Relaxed structures: P63/mmc BaAgP(0001) on F-43m GaAs(111)B

6 cells of BaAgP(0001) on 8 of GaAs(111)B, with [1-100] along [10-1]; the film is strained by +2.9% and +2.9% in the plane and −2.1% along its normal. The learned potential PET-MAD placed the film on the substrate, for up to three pairs of terminations. DFT then relaxed up to 6 Å on each side of the interface, with the rest of the substrate held and the rest of the film rigid, and the same atoms of each slab alone.

The strained slab of P63/mmc BaAgP(0001) alone (30 Ag, 30 Ba and 30 P atoms), relaxed in r2SCAN+rVV10:
90
Lattice="7.9899 0 0 0 13.8389 0 0 0 34.56" pbc="T T F"
Ba 6.05 1.278 6.826
Ba 6.22 6.081 6.906
Ba 3.387 10.734 7.167
Ag 1.048 8.026 7.871
Ag 6.598 9.271 8.033
Ag 3.133 1.153 8.421
P 4.827 3.66 8.437
Ag 3.254 5.775 8.376
P 4.486 8.151 8.538
Ag 7.419 12.674 8.455
Ag 7.553 3.531 8.564
P 0.684 10.458 8.605
P 0.641 1.213 8.699
P 4.779 13.008 8.713
P 0.764 5.768 8.782
Ba 2.132 3.538 10.707
Ba 2.033 12.826 10.739
Ba 6.042 1.338 10.794
Ba 6.048 5.948 10.772
Ba 2.064 8.202 10.86
Ba 5.976 10.611 10.863
Ag 0.712 1.311 12.959
P 3.375 1.311 12.959
Ag 4.707 3.617 12.959
P 7.37 3.617 12.959
Ag 0.712 5.923 12.959
P 3.375 5.923 12.959
Ag 4.707 8.23 12.959
P 7.37 8.23 12.959
Ag 0.712 10.537 12.959
P 3.375 10.537 12.959
Ag 4.707 12.843 12.959
P 7.37 12.843 12.959
Ba 6.038 1.311 15.129
Ba 2.043 3.617 15.129
Ba 6.038 5.923 15.129
Ba 2.043 8.23 15.129
Ba 6.038 10.537 15.129
Ba 2.043 12.843 15.129
P 0.712 1.311 17.299
Ag 3.375 1.311 17.299
P 4.707 3.617 17.299
Ag 7.37 3.617 17.299
P 0.712 5.923 17.299
Ag 3.375 5.923 17.299
P 4.707 8.23 17.299
Ag 7.37 8.23 17.299
P 0.712 10.537 17.299
Ag 3.375 10.537 17.299
P 4.707 12.843 17.299
Ag 7.37 12.843 17.299
Ba 6.038 1.311 19.469
Ba 2.043 3.617 19.469
Ba 6.038 5.923 19.469
Ba 2.043 8.23 19.469
Ba 6.038 10.537 19.469
Ba 2.043 12.843 19.469
Ag 0.712 1.311 21.639
P 3.375 1.311 21.639
Ag 4.707 3.617 21.639
P 7.37 3.617 21.639
Ag 0.712 5.923 21.639
P 3.375 5.923 21.639
Ag 4.707 8.23 21.639
P 7.37 8.23 21.639
Ag 0.712 10.537 21.639
P 3.375 10.537 21.639
Ag 4.707 12.843 21.639
P 7.37 12.843 21.639
Ba 6.085 1.31 23.839
Ba 2.005 3.616 23.785
Ba 6.085 5.923 23.839
Ba 2.005 8.229 23.785
Ba 6.085 10.537 23.839
Ba 2.005 12.842 23.785
P 4.637 3.619 25.798
P 4.637 8.232 25.798
P 4.637 12.845 25.798
Ag 3.526 1.312 25.903
Ag 3.526 5.925 25.903
Ag 3.526 10.538 25.903
P 0.725 1.309 26.105
P 0.725 5.922 26.105
P 0.725 10.535 26.105
Ag 7.157 3.613 26.171
Ag 7.157 8.226 26.171
Ag 7.157 12.839 26.171
Ba 2.09 3.618 27.745
Ba 2.09 8.23 27.745
Ba 2.09 12.844 27.745

The interface (30 Ag, 56 As, 30 Ba, 56 Ga and 30 P atoms), relaxed in r2SCAN+rVV10:
202
Lattice="7.9899 0 0 0 13.8389 0 0 0 60.48" pbc="T T F"
As 5.987 5.761 7.267
As 1.992 12.681 7.267
Ga 5.987 3.704 8.825
Ga 4.208 6.794 8.834
Ga 7.767 6.79 8.836
Ga 1.992 10.624 8.825
Ga 0.213 13.713 8.834
Ga 3.772 13.71 8.836
As 5.984 1.148 9.354
As 1.989 8.068 9.354
Ga 1.994 3.463 9.709
Ga 5.989 10.382 9.709
As 1.994 1.129 9.973
As 4.017 4.624 9.977
As 7.96 4.619 9.974
As 5.988 8.049 9.973
As 0.022 11.543 9.977
As 3.965 11.538 9.974
Ga 5.992 1.155 12.071
Ga 1.997 8.075 12.071
Ga 1.997 1.166 12.395
Ga 0.011 4.606 12.395
Ga 3.985 4.607 12.398
Ga 5.992 8.085 12.395
Ga 4.006 11.526 12.395
Ga 7.98 11.526 12.398
As 0 2.307 13.129
As 3.995 2.307 13.129
As 1.998 5.766 13.129
As 5.992 5.766 13.129
As 0 9.226 13.129
As 3.995 9.226 13.129
As 1.998 12.686 13.129
As 5.992 12.686 13.129
Ga 0 2.307 15.576
Ga 3.995 2.307 15.576
Ga 1.998 5.766 15.576
Ga 5.992 5.766 15.576
Ga 0 9.226 15.576
Ga 3.995 9.226 15.576
Ga 1.998 12.686 15.576
Ga 5.992 12.686 15.576
As 0 0 16.391
As 3.995 0 16.391
As 1.998 3.46 16.391
As 5.992 3.46 16.391
As 0 6.919 16.391
As 3.995 6.919 16.391
As 1.998 10.379 16.391
As 5.992 10.379 16.391
Ga 0 0 18.838
Ga 3.995 0 18.838
Ga 1.998 3.46 18.838
Ga 5.992 3.46 18.838
Ga 0 6.919 18.838
Ga 3.995 6.919 18.838
Ga 1.998 10.379 18.838
Ga 5.992 10.379 18.838
As 1.998 1.153 19.653
As 5.992 1.153 19.653
As 0 4.613 19.653
As 3.995 4.613 19.653
As 1.998 8.073 19.653
As 5.992 8.073 19.653
As 0 11.532 19.653
As 3.995 11.532 19.653
Ga 1.998 1.153 22.099
Ga 5.992 1.153 22.099
Ga 0 4.613 22.099
Ga 3.995 4.613 22.099
Ga 1.998 8.073 22.099
Ga 5.992 8.073 22.099
Ga 0 11.532 22.099
Ga 3.995 11.532 22.099
As 0 2.307 22.915
As 3.995 2.307 22.915
As 1.998 5.766 22.915
As 5.992 5.766 22.915
As 0 9.226 22.915
As 3.995 9.226 22.915
As 1.998 12.686 22.915
As 5.992 12.686 22.915
Ga 4.017 2.327 25.366
Ga 7.973 2.334 25.367
Ga 2.008 5.81 25.365
Ga 5.982 5.776 25.362
Ga 0 9.209 25.369
Ga 4.005 9.188 25.37
Ga 2.007 12.692 25.382
Ga 5.997 12.704 25.371
As 0.01 0.018 26.118
As 1.998 3.492 26.134
As 4.005 0.013 26.231
As 5.998 3.494 26.227
As 4.003 6.916 26.216
As 7.975 6.905 26.193
As 2.02 10.366 26.195
As 5.984 10.39 26.181
Ga 0.016 0.084 28.521
Ga 2.359 3.403 28.515
Ga 4.051 0.559 28.632
Ga 7.895 6.973 28.643
Ga 1.606 10.051 28.58
Ga 6.366 10.093 28.569
Ga 5.859 3.497 28.699
Ga 3.993 6.893 28.673
As 1.943 1.26 29.597
As 0.015 11.61 29.566
As 6.117 1.232 29.661
As 3.98 4.689 29.746
As 1.979 7.921 29.654
As 5.919 8.033 29.714
Ba 0.968 4.759 31.739
Ba 0.098 9.279 32.063
Ba 0.124 0.174 32.153
Ag 5.128 10.095 33.707
Ag 5.114 13.19 33.69
Ag 5.746 4.744 33.754
P 7.355 2.779 33.949
Ag 1.864 2.498 34.026
P 7.345 6.717 33.956
Ag 1.852 7 34.024
Ag 1.85 11.651 34.003
P 7.04 11.649 34.119
P 3.237 4.751 34.188
P 2.884 0.153 34.261
P 2.885 9.325 34.252
Ba 4.565 2.398 36.046
Ba 4.56 7.094 36.05
Ba 0.357 0.151 36.244
Ba 0.351 9.337 36.231
Ba 0.517 4.748 36.3
Ba 4.348 11.665 36.4
Ag 3.085 0.136 38.426
P 5.748 0.136 38.426
P 1.753 2.442 38.426
Ag 7.079 2.442 38.426
Ag 3.085 4.748 38.426
P 5.748 4.748 38.426
P 1.753 7.055 38.426
Ag 7.079 7.055 38.426
Ag 3.085 9.361 38.426
P 5.748 9.361 38.426
P 1.753 11.668 38.426
Ag 7.079 11.668 38.426
Ba 0.421 0.136 40.597
Ba 4.416 2.442 40.597
Ba 0.421 4.748 40.597
Ba 4.416 7.055 40.597
Ba 0.421 9.361 40.597
Ba 4.416 11.668 40.597
P 3.085 0.136 42.767
Ag 5.748 0.136 42.767
Ag 1.753 2.442 42.767
P 7.079 2.442 42.767
P 3.085 4.748 42.767
Ag 5.748 4.748 42.767
Ag 1.753 7.055 42.767
P 7.079 7.055 42.767
P 3.085 9.361 42.767
Ag 5.748 9.361 42.767
Ag 1.753 11.668 42.767
P 7.079 11.668 42.767
Ba 0.421 0.136 44.937
Ba 4.416 2.442 44.937
Ba 0.421 4.748 44.937
Ba 4.416 7.055 44.937
Ba 0.421 9.361 44.937
Ba 4.416 11.668 44.937
Ag 3.085 0.136 47.107
P 5.748 0.136 47.107
P 1.753 2.442 47.107
Ag 7.079 2.442 47.107
Ag 3.085 4.748 47.107
P 5.748 4.748 47.107
P 1.753 7.055 47.107
Ag 7.079 7.055 47.107
Ag 3.085 9.361 47.107
P 5.748 9.361 47.107
P 1.753 11.668 47.107
Ag 7.079 11.668 47.107
Ba 0.468 0.136 49.307
Ba 4.378 2.441 49.252
Ba 0.468 4.748 49.307
Ba 4.378 7.054 49.252
Ba 0.468 9.361 49.307
Ba 4.378 11.667 49.252
P 7.01 2.444 51.266
P 7.01 7.057 51.266
P 7.01 11.669 51.266
Ag 5.899 0.137 51.37
Ag 5.899 4.75 51.37
Ag 5.899 9.363 51.37
P 3.098 0.134 51.573
Ag 1.54 2.438 51.639
P 3.098 4.747 51.573
Ag 1.54 7.051 51.639
P 3.098 9.36 51.573
Ag 1.54 11.664 51.639
Ba 4.463 2.442 53.213
Ba 4.463 7.056 53.213
Ba 4.463 11.668 53.213
